Relaxed structures: amorphous Si74B19Al7 oxynitride with 5% N

A learned potential made each cell by melting and quenching, and DFT then relaxed it at 0 K.

A cell of the glass, with its volume free (Al2B7N3O61Si26), relaxed in r2SCAN+rVV10:
99
Lattice="11.1368 0 0 0 11.1368 0 0 0 11.1368" pbc="T T T"
Si 9.623 5.572 0.23
O 0.092 5.811 0.392
Si 5.118 7.536 0.386
O 9.498 3.956 0.533
Si 4.066 3.524 0.627
O 6.685 7.454 0.737
O 2.626 9.763 0.71
Si 1.044 9.518 0.826
O 0.689 2.497 1.045
Si 1.205 6.74 1.032
O 0.079 10.735 1.151
O 9.006 6.449 1.449
O 4.1 2.155 1.533
Si 10.384 3.053 1.567
O 0.678 8.176 1.631
O 4.279 4.721 1.672
O 4.265 7.379 1.768
O 9.607 1.64 1.893
Si 7.584 6.992 1.986
O 2.084 6.028 2.149
Si 10.322 0.264 2.377
Si 3.687 6.013 2.412
O 6.807 5.751 2.667
O 10.795 3.964 2.839
O 7.757 8.276 2.922
O 9.287 10.312 2.9
Si 3.869 1.796 3.113
O 2.487 0.983 3.367
B 7.161 4.755 3.536
O 0.193 0.609 3.569
O 5.059 0.853 3.704
O 8.421 4.278 3.666
Si 8.718 9.143 3.882
O 3.711 3.168 3.966
O 4.032 5.803 3.974
O 6.156 4.057 4.138
B 1.375 0.96 4.151
Si 9.94 4.219 4.2
Si 4.636 4.382 4.52
O 9.814 8.256 4.635
O 10.192 2.906 5.072
O 10.347 5.487 5.075
O 7.653 6.55 5.077
O 7.812 9.812 5.065
Si 5.2 0.378 5.261
O 5.006 9.906 5.441
Al 9.372 6.821 5.494
O 9.487 0.546 5.642
N 1.227 1.258 5.566
O 6.669 0.829 5.822
Si 10.668 1.64 5.893
O 3.986 1.123 6.049
Si 8.035 11.086 6.03
O 4.584 4.423 6.122
B 7.257 7.036 6.258
O 0.859 7.843 6.28
O 6.059 7.6 6.527
O 3.542 8.016 6.514
Si 4.97 8.779 6.608
Si 2.543 1.528 6.665
O 2.341 5.622 6.807
Si 2.254 7.199 6.952
O 2.573 3.068 7.165
Si 3.396 4.446 7.2
O 8.355 6.971 7.199
O 10.576 2.039 7.452
B 0.558 8.34 7.525
O 8.127 10.726 7.609
O 10.669 9.134 7.896
O 2.328 0.652 8
O 5.139 9.544 8.018
N 1.57 7.807 8.437
O 4.028 4.777 8.618
O 6.636 5.341 8.946
Al 7.79 6.657 8.935
Si 10.46 1.676 8.99
Si 8.14 11.059 9.192
O 0.062 0.227 9.269
B 2.573 0.436 9.317
O 6.955 8.147 9.306
Si 10.622 9.878 9.331
O 8.898 1.372 9.422
Si 5.911 9.34 9.44
O 3.172 10.391 9.635
O 0.226 2.801 9.727
Si 5.249 5.034 9.656
B 1.489 7.893 9.809
O 6.668 10.784 9.775
O 9.139 9.938 9.905
O 9.107 6.116 9.957
O 2.298 1.29 10.341
O 0.574 9.019 10.321
O 4.753 6.318 10.527
O 5.225 3.703 10.642
N 4.777 9.032 10.745
Si 1.465 2.603 10.781
O 2.056 7.204 10.804
B 3.545 9.756 10.789
O 2.62 3.714 11.003

A cell of the glass, with its volume free (Al3B6N3O61Si26), relaxed in r2SCAN+rVV10:
99
Lattice="11.1907 0 0 0 11.1907 0 0 0 11.1907" pbc="T T T"
Si 8.918 2.721 0.135
O 1.443 1.8 0.201
O 7.958 4.071 0.24
O 3.146 6.169 0.17
O 6.089 1.386 0.315
O 10.423 3.276 0.392
O 1.764 4.34 0.365
O 3.503 0.666 0.533
O 7.679 7.511 0.533
O 5.069 8.082 0.642
B 2.145 0.737 0.66
O 2.417 8.577 0.68
O 10.223 7.625 1.149
O 7.315 10.371 1.195
O 8.482 1.673 1.263
O 1.431 10.96 1.276
Si 7.119 0.772 1.394
Si 6.398 7.68 1.546
Al 2.386 5.411 1.703
Si 1.887 9.539 1.865
O 6.071 6.158 2.038
O 1.056 6.271 2.296
B 7.705 9.781 2.422
Si 11.136 7.427 2.451
O 3.714 4.861 2.624
O 0.671 8.861 2.651
O 6.546 1.026 2.876
N 6.777 8.722 2.918
O 3.129 9.729 2.877
O 8.786 10.249 3.047
Si 4.887 5.845 3.11
O 4.147 7.293 3.291
O 6.796 3.262 3.498
B 7.234 1.963 3.654
O 10.147 7.095 3.671
Si 3.598 8.647 3.96
O 8.446 5.169 4.279
O 8.254 1.611 4.425
O 5.678 5.392 4.433
Si 7.009 4.455 4.549
Al 8.657 11.099 4.576
Si 6.44 9.042 4.656
Si 9.666 6.087 4.816
O 2.305 8.187 4.849
N 4.728 9.343 4.99
O 7.248 10.292 5.198
O 11.001 5.275 5.335
O 6.774 7.796 5.663
O 9.993 10.993 5.652
O 6.934 3.917 6.062
O 9.16 6.919 6.089
B 2.334 7.858 6.15
Si 4.123 9.974 6.443
O 3.118 0.064 6.455
O 1.766 6.747 6.63
Si 0.674 5.535 6.67
Si 7.796 7.35 6.832
O 1.573 4.231 7.048
O 3.005 8.741 7.049
Si 10.224 0.434 7.082
O 0.605 0.815 7.228
O 9.366 1.81 7.361
O 5.381 10.221 7.403
Si 6.725 4.54 7.523
O 7.059 6.11 7.586
Si 2.13 0.581 7.677
O 10.886 5.878 7.893
O 8.262 8.41 7.941
O 5.205 4.199 8.043
O 6.827 1.32 8.089
O 2.674 2.083 8.104
O 9.735 10.616 8.27
Si 8.197 2.169 8.402
Si 1.971 3.491 8.403
O 7.788 3.736 8.443
Si 6.098 11.122 8.544
Al 2.208 8.939 8.783
O 2.191 10.67 8.843
O 0.616 8.234 8.85
Si 8.665 9.619 8.935
Si 11.17 6.795 9.199
O 7.249 10.311 9.293
O 0.719 3.318 9.407
O 3.001 4.585 9.368
O 4.869 0.21 9.546
Si 4.68 4.113 9.574
O 3.505 8.119 9.599
O 8.772 1.963 9.916
O 1.156 6.035 10.005
O 9.766 6.701 10.022
O 4.312 2.671 10.174
O 9.251 9.154 10.364
B 2.229 5.388 10.49
N 5.679 4.958 10.578
Si 4.675 1.226 10.767
Si 0.725 3.148 11.015
B 6.813 4.526 11.026
Si 9.18 7.743 11.142
Si 3.641 7.801 11.145

A cell of the glass, with its volume free (Al2B7N3O61Si26), relaxed in r2SCAN+rVV10:
99
Lattice="11.2646 0 0 0 11.2646 0 0 0 11.2646" pbc="T T T"
O 5.878 1.459 0.208
Si 2.527 1.733 0.157
O 3.379 0.374 0.385
O 0.583 3.861 0.385
Si 8.395 8.778 0.371
O 5.394 10.072 0.432
O 10.044 0.301 0.46
O 8.221 7.19 0.495
O 6.388 5.409 0.7
O 3.853 4.856 0.756
Si 4.873 0.226 0.967
O 2.007 2.159 1.643
Si 5.176 4.99 1.706
Si 9.5 1.034 1.836
O 8.132 9.576 1.766
O 8.012 1.648 1.924
Si 0.74 3.161 1.893
Al 6.338 2.042 1.963
N 10.465 2.391 2.265
O 5.68 3.586 2.321
O 5.263 0.715 2.428
O 9.076 4.531 2.593
B 9.113 9.808 2.714
O 4.778 6.134 2.779
O 9.58 11.072 2.949
B 9.731 3.377 3.008
O 0.931 4.072 3.191
O 9.67 8.746 3.373
Si 8.739 5.009 4.147
Si 4 6.576 4.156
O 3.469 8.121 4.209
N 9.497 3.441 4.528
O 2.782 5.656 4.532
O 9.486 6.367 4.525
Al 1.804 4.253 4.725
O 7.253 5.024 4.698
Si 9.401 7.969 4.753
O 2.923 2.951 5.036
O 3.76 10.559 5.045
O 5.197 6.581 5.271
O 7.947 8.453 5.276
B 9.278 2.481 5.401
Si 3.09 9.126 5.404
O 1.507 9.395 5.576
O 5.055 1.531 5.748
O 6.269 10.415 5.743
Si 6.087 5.365 5.8
O 10.463 8.339 5.886
Si 4.137 2.851 6.038
O 5.234 4.039 5.978
Si 4.885 11.229 5.986
O 8.974 1.547 6.189
O 0.822 4.359 6.203
O 10.81 10.995 6.316
Si 7.321 9.412 6.417
Si 0.177 9.48 6.449
O 3.603 8.651 6.906
Si 9.524 0.253 7.122
O 8.419 10.373 7.14
O 6.75 5.789 7.205
O 6.712 8.437 7.549
O 4.43 11.013 7.534
O 3.582 2.875 7.596
Si 0.492 4.733 7.703
O 10.109 4.778 7.947
O 0.245 9.259 8.042
O 1.097 6.201 8.169
Si 7.129 7.009 8.194
Si 3.865 9.639 8.181
O 8.75 6.988 8.355
O 9.776 0.907 8.556
O 1.004 3.732 8.906
O 5.723 2.532 9.011
Si 4.222 3.178 9.029
O 2.533 10.054 8.984
Si 9.52 5.76 9.107
B 0.674 6.801 9.33
O 4.871 9.036 9.305
Si 1.135 9.383 9.394
O 6.225 11.228 9.435
B 9.319 1.801 9.516
O 4.297 4.743 9.588
O 6.52 6.762 9.68
Si 6.483 1.463 9.922
O 8.031 1.805 9.933
O 10.779 6.369 9.935
O 1.345 7.859 9.887
O 10.131 2.72 10.053
Si 0.439 3.021 10.243
O 8.454 5.115 10.164
Si 5.961 9.819 10.191
O 7.428 9.215 10.418
O 1.216 1.608 10.469
O 0.455 10.384 10.468
N 3.478 2.859 10.568
B 3.827 4.246 10.818
Si 7.364 6.09 10.914
O 9.898 9.199 11.217
B 10.548 10.401 11.156

A cell of the glass, with its volume free (Al3B7N4O61Si26), relaxed in r2SCAN+rVV10:
101
Lattice="11.4117 0 0 0 11.4117 0 0 0 11.4117" pbc="T T T"
B 10.058 3.998 0.114
O 11.26 3.349 0.246
Si 5.145 0.235 0.617
O 9.215 6.842 0.84
O 4.604 1.712 0.929
Si 3.237 2.601 0.853
O 3.647 4.127 0.927
Si 8.207 5.574 0.952
O 9.234 4.294 1.196
O 1.745 6.323 1.179
O 4.087 10.592 1.226
O 6.524 11.15 1.355
N 8.413 9.222 1.562
O 6.876 6.009 1.778
Al 3.073 5.443 1.864
O 2.285 2.157 2.114
Si 9.432 7.867 2.111
O 2.771 8.606 2.115
O 5.706 8.637 2.146
Si 4.064 9.432 2.342
Si 6.996 9.891 2.261
O 4.379 6.389 2.454
Si 5.84 6.883 2.644
N 11.034 7.848 2.768
Al 1.418 8.139 3.107
O 2.488 4.454 3.356
N 8.839 6.878 3.379
O 11.003 5.071 3.45
Si 2.076 2.801 3.551
Si 10.488 6.595 3.814
O 6.87 10.378 3.817
O 1.972 6.672 3.948
O 4.339 9.941 3.872
O 0.542 2.718 4.103
O 6.315 7.009 4.183
B 1.939 5.414 4.302
O 1.511 9.378 4.349
O 3.102 2.155 4.57
Si 11.371 4.105 4.732
Si 7.863 7.015 4.747
Si 5.533 10.588 4.754
O 5.116 0.672 5.17
O 1.317 4.801 5.36
O 8.199 8.431 5.433
O 10.413 6.453 5.467
O 8.201 5.633 5.623
B 1.707 9.169 5.637
B 9.534 5.379 5.729
Si 3.994 1.686 5.812
O 10.098 4.104 5.751
O 5.85 9.808 6.218
O 1.172 8.072 6.282
O 2.508 10.034 6.405
O 4.648 2.985 6.494
O 3.021 1.079 6.949
Al 7.361 8.799 6.863
O 6.843 7.239 7.313
Si 2.294 11.177 7.515
B 5.432 10.187 7.576
O 0.757 0.102 7.796
O 5.309 0.097 7.804
O 5.85 4.763 7.828
O 1.294 5.878 7.803
Si 1.153 7.481 7.765
Si 4.699 3.665 7.971
O 7.73 9.964 8.091
Si 6.682 6.036 8.334
O 9.769 0.123 8.503
O 3.344 4.369 8.476
O 11.184 7.912 8.513
N 5.078 9.143 8.476
O 2.399 8.109 8.61
O 8.185 5.447 8.683
O 7.351 1.077 8.959
O 5.084 2.468 9.024
Si 1.895 4.914 8.953
O 2.897 10.656 8.958
Si 8.303 11.171 9.008
Si 11.25 0.03 9.122
Si 5.741 1.01 9.095
O 0.943 3.625 9.2
Si 3.479 9.152 9.165
O 5.825 6.684 9.575
B 8.503 4.994 9.919
Si 5.591 8.243 9.881
Si 11.073 8.515 10.012
O 0.107 10.082 9.973
O 0.071 1.279 10.092
O 9.7 4.388 10.231
O 1.939 5.78 10.317
O 5.349 0.174 10.429
O 9.511 8.506 10.445
Si 0.784 2.658 10.491
O 4.102 8.527 10.575
O 8.375 10.784 10.596
O 6.833 8.722 10.799
O 7.585 5.216 10.913
O 2.288 2.29 10.989
O 0.576 7.66 11.029
Si 8.31 9.284 11.193
B 1.419 6.586 11.311

A cell of the glass, with its volume free (Al2B7N3O61Si26), relaxed in r2SCAN+rVV10:
99
Lattice="11.3643 0 0 0 11.3643 0 0 0 11.3643" pbc="T T T"
O 2.437 7.319 0.012
O 6.872 10.44 0.094
O 10.087 10.59 0.093
Si 7.71 5.273 0.19
O 1.931 2.865 0.269
Si 9.888 9.03 0.44
O 10.801 3.805 0.677
N 6.092 4.935 0.724
B 5.067 5.981 0.67
Si 3.128 1.96 0.856
Si 5.843 3.228 0.867
N 0.022 8.269 0.901
O 4.297 3.004 1.186
B 2.794 6.761 1.225
O 8.745 5.403 1.43
O 3.892 5.949 1.388
O 8.638 8.977 1.484
Si 7.408 10.057 1.565
Si 10.087 4.606 1.892
O 6.757 2.557 2.04
O 7.892 0.098 2.213
O 2.643 1.245 2.217
O 1.981 6.968 2.305
Si 0.378 7.274 2.29
O 11.069 5.801 2.352
O 6.198 9.46 2.496
Si 6.916 1.203 2.912
O 0.445 2.549 2.882
O 5.442 0.503 3.083
O 9.728 3.524 3.085
O 3.556 9.834 3.315
Si 1.781 1.811 3.435
Si 5.142 10.307 3.417
B 10.588 2.525 3.516
O 11.31 8.029 3.652
O 1.221 0.616 4.347
O 2.623 2.91 4.288
O 7.517 1.45 4.361
N 10.291 1.517 4.545
Si 3.574 9.403 4.939
B 11.362 0.619 4.98
O 5.151 9.94 5.04
B 2.111 3.901 5.071
Si 10.913 7.699 5.18
O 3.417 7.829 5.151
O 2.755 5.052 5.295
Si 8.754 1.714 5.362
O 9.369 8.09 5.444
O 11.071 6.1 5.483
Al 3.887 6.263 5.502
O 0.848 3.728 5.661
O 8.627 3.221 5.835
O 2.528 10.157 5.918
O 11.293 11.092 6.029
O 5.374 5.912 6.176
O 0.507 8.523 6.178
Si 0.136 4.932 6.47
O 8.608 0.724 6.635
Si 1.04 10.005 6.566
O 7.216 7.671 6.903
Si 8.719 8.218 6.929
Si 6.46 6.277 7.296
Al 8.481 3.776 7.429
O 10.286 4.296 7.529
O 7.571 5.186 7.547
O 8.819 9.705 7.462
O 0.942 5.427 7.822
O 9.703 7.366 7.925
Si 8.64 11.21 7.973
O 1.098 10.091 8.177
O 8.046 2.604 8.633
O 5.664 6.504 8.713
Si 11.217 4.779 8.873
O 7.292 11.211 8.902
O 9.882 0.214 8.97
O 2.704 0.1 9.225
B 1.824 10.428 9.277
Si 10.295 7.352 9.414
O 0.497 7.741 9.588
O 6.521 8.764 9.566
O 0.429 3.541 9.655
O 4.876 10.795 9.747
O 10.354 5.757 9.804
Si 6.401 10.328 9.921
Si 6.258 7.251 10.012
B 3.777 0.137 10.092
Si 7.783 2.587 10.207
O 9.471 8.323 10.397
O 1.729 9.756 10.493
Si 9.957 0.552 10.557
O 7.625 6.55 10.566
O 8.302 4.024 10.736
O 6.262 2.494 10.813
O 8.665 1.438 10.943
O 11.287 1.378 10.944
Si 1.2 8.287 10.946
Si 0.406 2.894 11.147
O 3.722 0.837 11.248
O 5.242 7.115 11.268

A cell of the glass, with its volume free (Al3B6N3O61Si26), relaxed in r2SCAN+rVV10:
99
Lattice="11.2995 0 0 0 11.2995 0 0 0 11.2995" pbc="T T T"
O 5.939 8.508 0.033
Si 6.637 9.96 0.106
O 7.192 6.254 0.736
O 10.58 2.935 0.793
O 9.822 10.131 0.81
O 2.204 5.97 0.856
N 7.845 2.882 0.967
O 9.266 7.657 1.522
Si 9.276 3.439 1.637
O 9.381 5.054 1.586
O 7.069 10.454 1.574
Si 8.412 6.314 1.833
O 4.379 7.036 2.066
Si 9.809 9.091 2.087
Si 2.897 6.378 2.276
O 6.211 8.385 2.663
O 11.229 9.145 2.763
B 5.319 7.395 2.989
Si 7.097 9.685 3.037
O 9.462 2.874 3.124
O 2.013 7.402 3.073
O 3.075 5.034 3.166
O 8.693 9.471 3.218
O 7.837 6.144 3.335
Al 0.662 8.062 3.876
O 5.481 6.768 4.199
O 2.732 2.909 4.49
Si 2.376 4.497 4.509
O 0.781 4.645 4.478
O 10.774 6.939 4.454
O 4.637 0.976 4.561
O 3.874 9.804 4.61
N 6.636 10.288 4.561
Si 9.265 3.1 4.69
Si 7.042 6.553 4.709
O 5.209 3.495 5.048
Si 5.134 10.804 4.974
O 7.725 2.856 5.132
O 9.62 4.601 5.147
Si 4.068 2.368 5.189
Si 10.926 5.543 5.193
O 1.398 8.787 5.319
O 10.167 1.996 5.445
O 7.705 7.83 5.381
Si 2.782 9.375 5.717
O 9.142 10.827 5.673
Si 6.587 3.754 5.833
O 6.949 5.318 5.781
Al 8.026 9.495 5.776
O 2.903 5.236 5.873
Si 9.763 0.769 6.405
O 2.429 10.852 6.55
O 3.712 2.12 6.735
O 5.039 10.809 6.73
O 11.253 5.761 6.771
O 3.637 8.61 6.916
O 11.17 0.342 7.113
B 2.978 5.657 7.165
O 6.416 3.142 7.353
Al 3.687 0.654 7.549
B 0.641 6.525 7.641
O 8.227 9.285 7.558
Si 1.154 10.927 7.605
O 8.91 1.403 7.66
Si 4.71 9.476 7.734
O 1.995 6.387 7.811
O 4.109 5.385 7.912
O 0.987 9.492 8.258
O 5.896 8.731 8.398
O 11.238 7.391 8.465
O 1.978 0.696 8.599
Si 6.049 2.686 8.828
B 11.296 8.685 8.819
O 4.968 1.336 8.897
Si 7.497 8.827 8.877
O 3.976 10.44 8.89
Si 9.085 1.797 9.204
O 10.106 3.053 9.514
Si 4.353 5.139 9.502
O 7.613 7.388 9.646
N 7.457 2.246 9.723
O 5.231 3.773 9.662
O 10.419 9.24 9.71
Si 4.466 0.242 10.054
O 9.636 0.538 10.062
O 7.626 9.953 10.096
O 2.927 4.873 10.192
O 5.226 6.289 10.205
Si 1.673 0.886 10.253
O 1.185 2.367 10.44
Si 11.227 3.363 10.688
O 0.627 4.823 10.744
Si 10.403 10.552 10.685
O 3.166 0.716 10.847
Si 6.504 7.058 10.825
O 0.68 11.043 10.757
B 7.549 2.601 11.065
B 1.925 5.233 11.055
O 5.564 11.13 11.061
